Crystal record: Y2Ni6AlTl3 (C2/m)

This crystal was derived from YCu3Al2 (Cmmm; itself a constructed crystal) by replacing Cu by Ni, then replacing 75% of the Al by Tl in an ordered pattern.

How was it computed?
VASP relaxed the cell in r2SCAN, with PBE PAW potentials (Al, Ni, Y_sv, Tl_d), a 450 eV cutoff, Gaussian smearing of 0.1 eV. A copy was also relaxed with the machine-learned potential PET-OMat-S.

Computing times, on virtual CPUs of a shared Intel Xeon server
Method | k-points | One run
r2SCAN (VASP) | 7×7×7 | 9.6 min on 16 CPUs
TM (VASP) | 7×7×7 | 11 min on 12 CPUs
PET-OMat-S | n/a | under 1 s on 1 CPU
One run is the wall time to compute the 12-atom cell from scratch, at fixed geometry with those k-points, plus any analysis of its bands, orbitals and charges, which differs between methods.

The properties listed below are for a state with no moment on Ni. The density of states is a broadened average over interpolated bands, and can be 20% or more from the value at the Fermi level itself.

Where are the atoms?
{"space_group": "C2/m (No. 12)", "abc_angstrom": [10.192, 8.362, 5.635], "angles": [90, 121.57, 90], "sites": [["Tl", "2a", 0, 0, 0], ["Tl", "2b", 0, 0.5, 0], ["Tl", "2d", 0, 0.5, 0.5], ["Al", "2c", 0, 0, 0.5], ["Ni", "4i", 0.2442, 0, 0.5257], ["Ni", "8j", 0.1016, 0.243, 0.3869], ["Y", "4e", 0.25, 0.25, 0]]}

What does the calculation predict?
Formation energy (eV/atom): r2SCAN gives −0.162, PET-OMat-S gives −0.169
Volume per atom (Å³): r2SCAN gives 17.05, PET-OMat-S gives 17.35
Bulk modulus (GPa): PET-OMat-S gives 105
Density of states within 0.4 eV of E_F (states/eV per atom): r2SCAN gives 0.82

It has no band gap in r2SCAN, and the states at the Fermi level are mainly Ni d.

What is known of its stability?
At 0 K, PET-OMat-S finds it unstable, with imaginary vibration at the zone centre (down to 27i cm⁻¹). Its r2SCAN energy of mixing from YNi3Al2 and YNi3Tl2 in the Cmmm structure is +5 meV/atom.